Relaxed structures from a DFT study of a single Cu adatom on one layer of pseudomorphic Ni on Cu(111)

They can include metastable forms and reference structures, such as a clean host or a free molecule. Learned potentials proposed many of the starting structures, and made any amorphous part.

A clean slab (Cu48Ni16, net moment 13.4 μB), relaxed in r2SCAN+rVV10 with the first 32 atoms held:
64
Lattice="10.0709 0 0 5.0354 8.7217 0 0 0 21.7" pbc="T T F"
Cu 1.259 0.727 2
Cu 3.777 0.727 2
Cu 6.294 0.727 2
Cu 8.812 0.727 2
Cu 2.518 2.907 2
Cu 5.035 2.907 2
Cu 7.553 2.907 2
Cu 10.071 2.907 2
Cu 3.777 5.088 2
Cu 6.294 5.088 2
Cu 8.812 5.088 2
Cu 11.33 5.088 2
Cu 5.035 7.268 2
Cu 7.553 7.268 2
Cu 10.071 7.268 2
Cu 12.589 7.268 2
Cu 2.518 1.454 4.056
Cu 5.035 1.454 4.056
Cu 7.553 1.454 4.056
Cu 10.071 1.454 4.056
Cu 3.777 3.634 4.056
Cu 6.294 3.634 4.056
Cu 8.812 3.634 4.056
Cu 11.33 3.634 4.056
Cu 5.035 5.814 4.056
Cu 7.553 5.814 4.056
Cu 10.071 5.814 4.056
Cu 12.589 5.814 4.056
Cu 6.294 7.995 4.056
Cu 8.812 7.995 4.056
Cu 11.33 7.995 4.056
Cu 13.848 7.995 4.056
Cu 0 0 6.099
Cu 2.518 0 6.099
Cu 5.035 0 6.099
Cu 7.553 0 6.099
Cu 1.259 2.18 6.099
Cu 3.777 2.18 6.099
Cu 6.294 2.18 6.099
Cu 8.812 2.18 6.099
Cu 2.518 4.361 6.099
Cu 5.035 4.361 6.099
Cu 7.553 4.361 6.099
Cu 10.071 4.361 6.099
Cu 3.777 6.541 6.099
Cu 6.294 6.541 6.099
Cu 8.812 6.541 6.099
Cu 11.33 6.541 6.099
Ni 1.259 0.727 8.103
Ni 3.777 0.727 8.103
Ni 6.294 0.727 8.103
Ni 8.812 0.727 8.103
Ni 2.518 2.907 8.103
Ni 5.035 2.907 8.103
Ni 7.553 2.907 8.103
Ni 10.071 2.907 8.103
Ni 3.777 5.088 8.103
Ni 6.294 5.088 8.103
Ni 8.812 5.088 8.103
Ni 11.33 5.088 8.103
Ni 5.035 7.268 8.103
Ni 7.553 7.268 8.103
Ni 10.071 7.268 8.103
Ni 12.589 7.268 8.103

A clean slab (Cu48Ni16, net moment 9.4 μB), relaxed in PBEsol with the first 32 atoms held:
64
Lattice="10.08 0 0 5.04 8.7295 0 0 0 21.7195" pbc="T T F"
Cu 1.26 0.727 2.002
Cu 3.78 0.727 2.002
Cu 6.3 0.727 2.002
Cu 8.82 0.727 2.002
Cu 2.52 2.91 2.002
Cu 5.04 2.91 2.002
Cu 7.56 2.91 2.002
Cu 10.08 2.91 2.002
Cu 3.78 5.092 2.002
Cu 6.3 5.092 2.002
Cu 8.82 5.092 2.002
Cu 11.34 5.092 2.002
Cu 5.04 7.275 2.002
Cu 7.56 7.275 2.002
Cu 10.08 7.275 2.002
Cu 12.6 7.275 2.002
Cu 2.52 1.455 4.059
Cu 5.04 1.455 4.059
Cu 7.56 1.455 4.059
Cu 10.08 1.455 4.059
Cu 3.78 3.637 4.059
Cu 6.3 3.637 4.059
Cu 8.82 3.637 4.059
Cu 11.34 3.637 4.059
Cu 5.04 5.82 4.059
Cu 7.56 5.82 4.059
Cu 10.08 5.82 4.059
Cu 12.6 5.82 4.059
Cu 6.3 8.002 4.059
Cu 8.82 8.002 4.059
Cu 11.34 8.002 4.059
Cu 13.86 8.002 4.059
Cu 0 0 6.111
Cu 2.52 0 6.111
Cu 5.04 0 6.111
Cu 7.56 0 6.111
Cu 1.26 2.182 6.111
Cu 3.78 2.182 6.111
Cu 6.3 2.182 6.111
Cu 8.82 2.182 6.111
Cu 2.52 4.365 6.111
Cu 5.04 4.365 6.111
Cu 7.56 4.365 6.111
Cu 10.08 4.365 6.111
Cu 3.78 6.547 6.111
Cu 6.3 6.547 6.111
Cu 8.82 6.547 6.111
Cu 11.34 6.547 6.111
Ni 1.26 0.727 8.097
Ni 3.78 0.727 8.097
Ni 6.3 0.727 8.097
Ni 8.82 0.727 8.097
Ni 2.52 2.91 8.097
Ni 5.04 2.91 8.097
Ni 7.56 2.91 8.097
Ni 10.08 2.91 8.097
Ni 3.78 5.092 8.097
Ni 6.3 5.092 8.097
Ni 8.82 5.092 8.097
Ni 11.34 5.092 8.097
Ni 5.04 7.275 8.097
Ni 7.56 7.275 8.097
Ni 10.08 7.275 8.097
Ni 12.6 7.275 8.097

A clean slab (Cu48Ni16, net moment 10.3 μB), relaxed in RPBE with the first 32 atoms held:
64
Lattice="10.3891 0 0 5.1946 8.9972 0 0 0 22.3857" pbc="T T F"
Cu 1.299 0.75 2.063
Cu 3.896 0.75 2.063
Cu 6.493 0.75 2.063
Cu 9.091 0.75 2.063
Cu 2.597 2.999 2.063
Cu 5.195 2.999 2.063
Cu 7.792 2.999 2.063
Cu 10.389 2.999 2.063
Cu 3.896 5.248 2.063
Cu 6.493 5.248 2.063
Cu 9.091 5.248 2.063
Cu 11.688 5.248 2.063
Cu 5.195 7.498 2.063
Cu 7.792 7.498 2.063
Cu 10.389 7.498 2.063
Cu 12.986 7.498 2.063
Cu 2.597 1.5 4.184
Cu 5.195 1.5 4.184
Cu 7.792 1.5 4.184
Cu 10.389 1.5 4.184
Cu 3.896 3.749 4.184
Cu 6.493 3.749 4.184
Cu 9.091 3.749 4.184
Cu 11.688 3.749 4.184
Cu 5.195 5.998 4.184
Cu 7.792 5.998 4.184
Cu 10.389 5.998 4.184
Cu 12.986 5.998 4.184
Cu 6.493 8.248 4.184
Cu 9.091 8.248 4.184
Cu 11.688 8.248 4.184
Cu 14.285 8.248 4.184
Cu 0 0 6.296
Cu 2.597 0 6.296
Cu 5.195 0 6.296
Cu 7.792 0 6.296
Cu 1.299 2.249 6.296
Cu 3.896 2.249 6.296
Cu 6.493 2.249 6.296
Cu 9.091 2.249 6.296
Cu 2.597 4.499 6.296
Cu 5.195 4.499 6.296
Cu 7.792 4.499 6.296
Cu 10.389 4.499 6.296
Cu 3.896 6.748 6.296
Cu 6.493 6.748 6.296
Cu 9.091 6.748 6.296
Cu 11.688 6.748 6.296
Ni 1.299 0.75 8.335
Ni 3.896 0.75 8.335
Ni 6.493 0.75 8.335
Ni 9.091 0.75 8.335
Ni 2.597 2.999 8.335
Ni 5.195 2.999 8.335
Ni 7.792 2.999 8.335
Ni 10.389 2.999 8.335
Ni 3.896 5.248 8.335
Ni 6.493 5.248 8.335
Ni 9.091 5.248 8.335
Ni 11.688 5.248 8.335
Ni 5.195 7.498 8.335
Ni 7.792 7.498 8.335
Ni 10.389 7.498 8.335
Ni 12.986 7.498 8.335

A clean slab (Cu48Ni16, net moment 10.4 μB), relaxed in RPBE with the first 32 atoms held:
64
Lattice="10.3891 0 0 5.1946 8.9972 0 0 0 22.3857" pbc="T T F"
Cu 1.299 0.75 2.063
Cu 3.896 0.75 2.063
Cu 6.493 0.75 2.063
Cu 9.091 0.75 2.063
Cu 2.597 2.999 2.063
Cu 5.195 2.999 2.063
Cu 7.792 2.999 2.063
Cu 10.389 2.999 2.063
Cu 3.896 5.248 2.063
Cu 6.493 5.248 2.063
Cu 9.091 5.248 2.063
Cu 11.688 5.248 2.063
Cu 5.195 7.498 2.063
Cu 7.792 7.498 2.063
Cu 10.389 7.498 2.063
Cu 12.986 7.498 2.063
Cu 2.597 1.5 4.184
Cu 5.195 1.5 4.184
Cu 7.792 1.5 4.184
Cu 10.389 1.5 4.184
Cu 3.896 3.749 4.184
Cu 6.493 3.749 4.184
Cu 9.091 3.749 4.184
Cu 11.688 3.749 4.184
Cu 5.195 5.998 4.184
Cu 7.792 5.998 4.184
Cu 10.389 5.998 4.184
Cu 12.986 5.998 4.184
Cu 6.493 8.248 4.184
Cu 9.091 8.248 4.184
Cu 11.688 8.248 4.184
Cu 14.285 8.248 4.184
Cu 0 0 6.296
Cu 2.597 0 6.296
Cu 5.195 0 6.296
Cu 7.792 0 6.296
Cu 1.299 2.249 6.296
Cu 3.896 2.249 6.296
Cu 6.493 2.249 6.296
Cu 9.091 2.249 6.296
Cu 2.597 4.499 6.296
Cu 5.195 4.499 6.296
Cu 7.792 4.499 6.296
Cu 10.389 4.499 6.296
Cu 3.896 6.748 6.296
Cu 6.493 6.748 6.296
Cu 9.091 6.748 6.296
Cu 11.688 6.748 6.296
Ni 1.299 0.75 8.335
Ni 3.896 0.75 8.335
Ni 6.493 0.75 8.335
Ni 9.091 0.75 8.335
Ni 2.597 2.999 8.335
Ni 5.195 2.999 8.335
Ni 7.792 2.999 8.335
Ni 10.389 2.999 8.335
Ni 3.896 5.248 8.335
Ni 6.493 5.248 8.335
Ni 9.091 5.248 8.335
Ni 11.688 5.248 8.335
Ni 5.195 7.498 8.335
Ni 7.792 7.498 8.335
Ni 10.389 7.498 8.335
Ni 12.986 7.498 8.335
